Relaxed crystal structures

La3As2Cl (Immm), relaxed in r2SCAN:
{"group": "Immm", "cell": {"a": 4.338, "b": 6.091, "c": 12.991}, "sites": [["La", "2a", 0, 0, 0], ["La", "4i", 0, 0, 0.3229], ["As", "4j", 0.5, 0, 0.164], ["Cl", "2d", 0.5, 0, 0.5]]}

Tb3P2S (Immm), relaxed in r2SCAN:
{"group": "Immm", "cell": {"a": 3.996, "b": 5.64, "c": 11.986}, "sites": [["Tb", "2a", 0, 0, 0], ["Tb", "4i", 0, 0, 0.3292], ["P", "4j", 0.5, 0, 0.1658], ["S", "2d", 0.5, 0, 0.5]]}

Y3AsSe2 (Immm), relaxed in r2SCAN:
{"group": "Immm", "cell": {"a": 4.09, "b": 5.769, "c": 12.31}, "sites": [["Y", "2a", 0, 0, 0], ["Y", "4i", 0, 0, 0.3414], ["Se", "4j", 0.5, 0, 0.1687], ["As", "2d", 0.5, 0, 0.5]]}
